Relaxed surfaces of FeTiN2 (P4/nmm)

Miller indices refer to the conventional cell with roughly a = 3.0 Å, c = 8.4 Å. A slab's termination, or an adsorbate's site, needn't be the most stable one. Unless it was free, the lattice is the bulk crystal's, which may come from another functional.

A (001) slab (8 Fe, 16 N and 8 Ti atoms), relaxed in RPBE:
32
Lattice="2.9916 0 0 0 6.086 0 0 0 29.5142" pbc="T T F"
Fe 0.748 0.837 7.407
N 2.244 2.367 7.401
Fe 0.748 3.88 7.407
N 2.244 5.41 7.401
Ti 2.244 2.359 9.365
Ti 2.244 5.402 9.365
N 0.748 0.841 9.547
N 0.748 3.884 9.547
N 2.244 2.378 11.679
N 2.244 5.421 11.679
Ti 0.748 0.865 11.806
Ti 0.748 3.908 11.806
N 0.748 0.82 13.746
N 0.748 3.863 13.746
Fe 2.244 2.303 13.843
Fe 2.244 5.346 13.843
Fe 0.748 1.061 15.671
Fe 0.748 4.104 15.671
N 2.244 2.544 15.768
N 2.244 5.587 15.768
Ti 2.244 2.498 17.708
Ti 2.244 5.541 17.708
N 0.748 0.985 17.835
N 0.748 4.028 17.835
N 2.244 2.522 19.967
N 2.244 5.565 19.967
Ti 0.748 1.004 20.149
Ti 0.748 4.047 20.149
N 0.748 0.996 22.113
Fe 2.244 2.527 22.107
N 0.748 4.039 22.113
Fe 2.244 5.57 22.107

A (001) slab with H added as an adsorbate (24 Fe, 1 H, 48 N and 24 Ti atoms, net moment 0.5 μB), relaxed in RPBE with the first 48 atoms held:
97
Lattice="2.9916 6.086 0 -5.9832 6.086 0 0 0 29.5142" pbc="T T F"
N -0.748 2.367 6.151
Fe -2.244 3.88 6.157
Fe 0.748 3.88 6.157
N -3.739 5.41 6.151
N -0.748 5.41 6.151
N 2.244 5.41 6.151
Fe -5.235 6.923 6.157
Fe -2.244 6.923 6.157
Fe 0.748 6.923 6.157
N -3.739 8.453 6.151
N -0.748 8.453 6.151
Fe -2.244 9.966 6.157
Ti -0.748 2.359 8.115
Ti -3.739 5.402 8.115
Ti -0.748 5.402 8.115
Ti 2.244 5.402 8.115
Ti -3.739 8.445 8.115
Ti -0.748 8.445 8.115
N -2.244 3.884 8.297
N 0.748 3.884 8.297
N -5.235 6.927 8.297
N -2.244 6.927 8.297
N 0.748 6.927 8.297
N -2.244 9.97 8.297
N -0.748 2.378 10.429
N -3.739 5.421 10.429
N -0.748 5.421 10.429
N 2.244 5.421 10.429
N -3.739 8.464 10.429
N -0.748 8.464 10.429
Ti -2.244 3.908 10.556
Ti 0.748 3.908 10.556
Ti -5.235 6.951 10.556
Ti -2.244 6.951 10.556
Ti 0.748 6.951 10.556
Ti -2.244 9.994 10.556
N -2.244 3.863 12.496
N 0.748 3.863 12.496
N -5.235 6.906 12.496
N -2.244 6.906 12.496
N 0.748 6.906 12.496
N -2.244 9.949 12.496
Fe -0.748 2.303 12.593
Fe -3.739 5.346 12.593
Fe -0.748 5.346 12.593
Fe 2.244 5.346 12.593
Fe -3.739 8.389 12.593
Fe -0.748 8.389 12.593
Fe -2.242 4.118 14.428
Fe 0.739 4.108 14.429
Fe -5.238 7.149 14.432
Fe -2.241 7.152 14.434
Fe 0.742 7.156 14.432
Fe -2.242 10.199 14.437
N -0.745 2.543 14.533
N -3.736 5.597 14.53
N -0.744 5.592 14.534
N 2.248 5.596 14.532
N -3.735 8.63 14.533
N -0.745 8.64 14.535
Ti -0.718 2.505 16.477
Ti 2.261 5.539 16.467
Ti -3.751 5.584 16.468
Ti -0.763 5.561 16.491
Ti -3.738 8.58 16.47
Ti -0.765 8.607 16.472
N -2.248 4.037 16.642
N 0.749 4.031 16.63
N -5.23 7.082 16.612
N -2.238 7.084 16.626
N -2.246 10.124 16.638
N 0.757 7.081 16.651
N -0.728 2.513 18.716
N -3.729 5.589 18.734
N -0.736 5.562 18.691
N 2.258 5.589 18.728
N -0.75 8.617 18.741
Ti 0.73 4.022 18.821
Ti -2.308 4.108 18.801
Ti 0.811 7.087 18.776
N -3.731 8.595 18.75
Ti -2.278 10.165 18.891
Ti -5.156 7.063 19.03
Ti -2.203 7.144 18.951
Fe -1.01 2.766 20.711
Fe -3.933 5.217 20.751
Fe -1.036 5.35 20.796
Fe 1.832 5.406 20.753
Fe -0.343 8.181 20.788
N -1.806 7.063 20.88
Fe -3.882 8.942 20.853
N -2.554 10.279 20.941
N -2.51 3.938 21.019
N 0.496 3.983 20.96
N -4.754 7.089 21.014
N 1.208 7.153 21.019
H -5.375 7.05 21.828

A (001) slab (24 Fe, 48 N and 24 Ti atoms, net moment 1.2 μB), relaxed in RPBE with the first 48 atoms held:
96
Lattice="2.9916 6.086 0 -5.9832 6.086 0 0 0 29.5142" pbc="T T F"
N -0.748 2.367 6.151
Fe -2.244 3.88 6.157
Fe 0.748 3.88 6.157
N -3.739 5.41 6.151
N -0.748 5.41 6.151
N 2.244 5.41 6.151
Fe -5.235 6.923 6.157
Fe -2.244 6.923 6.157
Fe 0.748 6.923 6.157
N -3.739 8.453 6.151
N -0.748 8.453 6.151
Fe -2.244 9.966 6.157
Ti -0.748 2.359 8.115
Ti -3.739 5.402 8.115
Ti -0.748 5.402 8.115
Ti 2.244 5.402 8.115
Ti -3.739 8.445 8.115
Ti -0.748 8.445 8.115
N -2.244 3.884 8.297
N 0.748 3.884 8.297
N -5.235 6.927 8.297
N -2.244 6.927 8.297
N 0.748 6.927 8.297
N -2.244 9.97 8.297
N -0.748 2.378 10.429
N -3.739 5.421 10.429
N -0.748 5.421 10.429
N 2.244 5.421 10.429
N -3.739 8.464 10.429
N -0.748 8.464 10.429
Ti -2.244 3.908 10.556
Ti 0.748 3.908 10.556
Ti -5.235 6.951 10.556
Ti -2.244 6.951 10.556
Ti 0.748 6.951 10.556
Ti -2.244 9.994 10.556
N -2.244 3.863 12.496
N 0.748 3.863 12.496
N -5.235 6.906 12.496
N -2.244 6.906 12.496
N 0.748 6.906 12.496
N -2.244 9.949 12.496
Fe -0.748 2.303 12.593
Fe -3.739 5.346 12.593
Fe -0.748 5.346 12.593
Fe 2.244 5.346 12.593
Fe -3.739 8.389 12.593
Fe -0.748 8.389 12.593
Fe -2.243 4.115 14.428
Fe 0.738 4.107 14.426
Fe -5.239 7.144 14.43
Fe -2.248 7.149 14.432
Fe 0.742 7.154 14.428
Fe -2.246 10.191 14.433
N -0.743 2.541 14.529
N -3.738 5.598 14.521
N -0.743 5.59 14.531
N 2.249 5.594 14.528
N -3.731 8.634 14.525
N -0.743 8.642 14.531
Ti -0.715 2.505 16.475
Ti 2.267 5.53 16.466
Ti -3.752 5.579 16.463
Ti -0.763 5.562 16.483
Ti -3.734 8.581 16.466
Ti -0.768 8.615 16.465
N -2.246 4.037 16.631
N 0.749 4.033 16.616
N -5.227 7.082 16.581
N -2.236 7.085 16.614
N 0.755 7.079 16.647
N -2.242 10.126 16.606
N -0.732 2.514 18.705
N -3.723 5.575 18.725
N -0.736 5.569 18.695
N 2.254 5.582 18.726
N -3.726 8.615 18.726
N -0.751 8.617 18.746
Ti 0.735 4.035 18.837
Ti -2.288 4.091 18.815
Ti 0.803 7.087 18.772
Ti -5.166 7.089 19.028
Ti -2.211 7.135 18.963
Ti -2.272 10.16 18.952
Fe -1.001 2.76 20.735
Fe -1.022 5.348 20.817
Fe 1.89 5.451 20.773
Fe -0.362 8.223 20.791
N 0.515 3.999 20.929
Fe -3.946 5.341 20.851
N -4.789 7.083 20.88
N -1.821 7.069 20.88
Fe -3.912 8.833 20.883
N -2.55 10.22 20.904
N -2.503 3.967 20.98
N 1.172 7.168 21.037

A (001) slab with OH added as an adsorbate (24 Fe, 1 H, 48 N, 1 O and 24 Ti atoms, net moment 1.5 μB), relaxed in RPBE with the first 48 atoms held:
98
Lattice="2.9916 6.086 0 -5.9832 6.086 0 0 0 29.5142" pbc="T T F"
N -0.748 2.367 6.151
Fe -2.244 3.88 6.157
Fe 0.748 3.88 6.157
N -3.739 5.41 6.151
N -0.748 5.41 6.151
N 2.244 5.41 6.151
Fe -5.235 6.923 6.157
Fe -2.244 6.923 6.157
Fe 0.748 6.923 6.157
N -3.739 8.453 6.151
N -0.748 8.453 6.151
Fe -2.244 9.966 6.157
Ti -0.748 2.359 8.115
Ti -3.739 5.402 8.115
Ti -0.748 5.402 8.115
Ti 2.244 5.402 8.115
Ti -3.739 8.445 8.115
Ti -0.748 8.445 8.115
N -2.244 3.884 8.297
N 0.748 3.884 8.297
N -5.235 6.927 8.297
N -2.244 6.927 8.297
N 0.748 6.927 8.297
N -2.244 9.97 8.297
N -0.748 2.378 10.429
N -3.739 5.421 10.429
N -0.748 5.421 10.429
N 2.244 5.421 10.429
N -3.739 8.464 10.429
N -0.748 8.464 10.429
Ti -2.244 3.908 10.556
Ti 0.748 3.908 10.556
Ti -5.235 6.951 10.556
Ti -2.244 6.951 10.556
Ti 0.748 6.951 10.556
Ti -2.244 9.994 10.556
N -2.244 3.863 12.496
N 0.748 3.863 12.496
N -5.235 6.906 12.496
N -2.244 6.906 12.496
N 0.748 6.906 12.496
N -2.244 9.949 12.496
Fe -0.748 2.303 12.593
Fe -3.739 5.346 12.593
Fe -0.748 5.346 12.593
Fe 2.244 5.346 12.593
Fe -3.739 8.389 12.593
Fe -0.748 8.389 12.593
Fe -2.248 4.103 14.421
Fe 0.746 4.104 14.425
Fe -5.236 7.143 14.423
Fe -2.247 7.151 14.425
Fe 0.74 7.15 14.42
Fe -2.239 10.184 14.422
N -0.754 2.547 14.518
N -3.732 5.591 14.52
N -0.737 5.587 14.524
N 2.26 5.583 14.523
N -3.749 8.636 14.522
N -0.753 8.651 14.502
Ti -0.78 2.51 16.461
Ti -3.703 5.539 16.464
Ti -0.725 5.543 16.471
Ti 2.285 5.532 16.466
Ti -3.767 8.582 16.466
Ti -0.789 8.586 16.472
N -2.245 4.035 16.583
N 0.742 4.027 16.603
N -5.229 7.07 16.607
N -2.242 7.071 16.597
N 0.755 7.068 16.605
N -2.249 10.117 16.578
N -0.751 8.607 18.628
N -0.754 2.515 18.701
N 2.245 5.546 18.703
N -3.751 5.553 18.718
N -0.756 5.567 18.713
N -3.728 8.604 18.725
Ti 0.828 7.076 18.824
Ti -2.374 3.997 18.92
Ti 0.645 4.005 18.884
Ti -5.145 7.048 18.869
Ti -2.14 7.096 18.902
Ti -2.33 10.109 18.954
Fe -1.179 2.767 20.82
Fe -3.356 5.837 20.848
Fe -0.366 5.856 20.779
Fe 2.592 5.857 20.787
Fe -4.164 8.855 20.844
N -2.689 4.011 20.907
N 0.314 4.04 20.897
N -4.857 7.07 20.91
N -1.826 7.099 20.902
N 1.107 7.084 20.894
N -2.632 10.139 20.9
Fe -1.237 8.892 21.578
O -1.165 8.726 23.411
H -0.871 9.493 23.928

A (001) slab with H added as an adsorbate (24 Fe, 1 H, 48 N and 24 Ti atoms, net moment 0.7 μB), relaxed in RPBE with the first 48 atoms held:
97
Lattice="2.9916 6.086 0 -5.9832 6.086 0 0 0 29.5142" pbc="T T F"
N -0.748 2.367 6.151
Fe -2.244 3.88 6.157
Fe 0.748 3.88 6.157
N -3.739 5.41 6.151
N -0.748 5.41 6.151
N 2.244 5.41 6.151
Fe -5.235 6.923 6.157
Fe -2.244 6.923 6.157
Fe 0.748 6.923 6.157
N -3.739 8.453 6.151
N -0.748 8.453 6.151
Fe -2.244 9.966 6.157
Ti -0.748 2.359 8.115
Ti -3.739 5.402 8.115
Ti -0.748 5.402 8.115
Ti 2.244 5.402 8.115
Ti -3.739 8.445 8.115
Ti -0.748 8.445 8.115
N -2.244 3.884 8.297
N 0.748 3.884 8.297
N -5.235 6.927 8.297
N -2.244 6.927 8.297
N 0.748 6.927 8.297
N -2.244 9.97 8.297
N -0.748 2.378 10.429
N -3.739 5.421 10.429
N -0.748 5.421 10.429
N 2.244 5.421 10.429
N -3.739 8.464 10.429
N -0.748 8.464 10.429
Ti -2.244 3.908 10.556
Ti 0.748 3.908 10.556
Ti -5.235 6.951 10.556
Ti -2.244 6.951 10.556
Ti 0.748 6.951 10.556
Ti -2.244 9.994 10.556
N -2.244 3.863 12.496
N 0.748 3.863 12.496
N -5.235 6.906 12.496
N -2.244 6.906 12.496
N 0.748 6.906 12.496
N -2.244 9.949 12.496
Fe -0.748 2.303 12.593
Fe -3.739 5.346 12.593
Fe -0.748 5.346 12.593
Fe 2.244 5.346 12.593
Fe -3.739 8.389 12.593
Fe -0.748 8.389 12.593
Fe -2.246 4.111 14.431
Fe 0.744 4.111 14.428
Fe -2.247 7.147 14.428
Fe -5.235 7.155 14.433
Fe 0.74 7.156 14.429
Fe -2.245 10.191 14.427
N -0.751 2.544 14.53
N -3.73 5.592 14.528
N -0.743 5.593 14.534
N 2.25 5.591 14.53
N -3.744 8.637 14.529
N -0.754 8.632 14.536
Ti -0.767 2.531 16.477
Ti -3.705 5.56 16.473
Ti -0.739 5.563 16.477
Ti 2.248 5.552 16.47
Ti -3.746 8.585 16.468
Ti -0.781 8.565 16.485
N -2.248 4.031 16.637
N 0.739 4.037 16.615
N -5.224 7.075 16.639
N -2.244 7.076 16.599
N 0.75 7.075 16.629
N -2.252 10.114 16.629
N -0.743 2.533 18.711
N -3.716 5.573 18.712
N 2.252 5.562 18.691
N -3.735 8.61 18.728
N -0.757 8.575 18.717
Ti -2.342 4.009 18.842
N -0.762 5.572 18.759
Ti -5.152 7.102 18.808
Ti 0.839 7.06 18.848
Ti -2.328 10.112 18.796
Ti 0.66 4.046 18.881
Ti -2.134 7.055 19.072
Fe 2.641 5.924 20.682
Fe -1.167 8.975 20.733
Fe -1.13 2.827 20.799
Fe -3.937 5.355 20.796
Fe -0.174 5.791 20.789
Fe -4.051 8.805 20.775
N 0.408 3.981 20.919
N -2.648 3.965 20.962
N -4.815 7.041 20.975
N 1.228 7.075 20.961
N -2.594 10.211 20.981
N -1.725 7.083 21.062
H -2.204 6.93 21.955

A (001) slab (24 Fe, 48 N and 24 Ti atoms, net moment 0.1 μB), relaxed in RPBE with the first 48 atoms held:
96
Lattice="2.9916 6.086 0 -5.9832 6.086 0 0 0 29.5142" pbc="T T F"
N -0.748 2.367 6.151
Fe -2.244 3.88 6.157
Fe 0.748 3.88 6.157
N -3.739 5.41 6.151
N -0.748 5.41 6.151
N 2.244 5.41 6.151
Fe -5.235 6.923 6.157
Fe -2.244 6.923 6.157
Fe 0.748 6.923 6.157
N -3.739 8.453 6.151
N -0.748 8.453 6.151
Fe -2.244 9.966 6.157
Ti -0.748 2.359 8.115
Ti -3.739 5.402 8.115
Ti -0.748 5.402 8.115
Ti 2.244 5.402 8.115
Ti -3.739 8.445 8.115
Ti -0.748 8.445 8.115
N -2.244 3.884 8.297
N 0.748 3.884 8.297
N -5.235 6.927 8.297
N -2.244 6.927 8.297
N 0.748 6.927 8.297
N -2.244 9.97 8.297
N -0.748 2.378 10.429
N -3.739 5.421 10.429
N -0.748 5.421 10.429
N 2.244 5.421 10.429
N -3.739 8.464 10.429
N -0.748 8.464 10.429
Ti -2.244 3.908 10.556
Ti 0.748 3.908 10.556
Ti -5.235 6.951 10.556
Ti -2.244 6.951 10.556
Ti 0.748 6.951 10.556
Ti -2.244 9.994 10.556
N -2.244 3.863 12.496
N 0.748 3.863 12.496
N -5.235 6.906 12.496
N -2.244 6.906 12.496
N 0.748 6.906 12.496
N -2.244 9.949 12.496
Fe -0.748 2.303 12.593
Fe -3.739 5.346 12.593
Fe -0.748 5.346 12.593
Fe 2.244 5.346 12.593
Fe -3.739 8.389 12.593
Fe -0.748 8.389 12.593
Fe -2.238 4.106 14.426
Fe 0.752 4.106 14.426
Fe -5.234 7.149 14.427
Fe -2.243 7.149 14.426
Fe 0.746 7.149 14.426
Fe -2.24 10.192 14.426
N -0.755 2.548 14.523
N -3.729 5.59 14.524
N -0.74 5.59 14.524
N 2.254 5.589 14.524
N -3.747 8.634 14.523
N -0.755 8.633 14.525
Ti -0.774 2.506 16.467
Ti -3.705 5.548 16.469
Ti -0.712 5.548 16.469
Ti 2.279 5.552 16.469
Ti -3.767 8.591 16.468
Ti -0.775 8.59 16.47
N -2.245 4.032 16.61
N 0.746 4.031 16.61
N -5.226 7.075 16.609
N -2.235 7.074 16.612
N 0.757 7.074 16.612
N -2.245 10.117 16.611
N -0.738 2.52 18.711
N -3.74 5.561 18.709
N -0.748 5.562 18.712
N 2.243 5.561 18.708
N -3.73 8.604 18.708
N -0.739 8.604 18.71
Ti -2.329 4.017 18.873
Ti 0.663 4.019 18.874
Ti -5.14 7.063 18.875
Ti -2.149 7.059 18.872
Ti 0.841 7.065 18.875
Ti -2.329 10.105 18.872
Fe -1.136 2.801 20.822
Fe -3.344 5.841 20.82
Fe -0.346 5.841 20.823
Fe 2.64 5.836 20.816
Fe -4.122 8.884 20.819
Fe -1.132 8.875 20.821
N -2.638 4.045 20.907
N 0.356 4.041 20.905
N -4.832 7.086 20.907
N -1.838 7.083 20.909
N 1.157 7.085 20.908
N -2.634 10.127 20.906
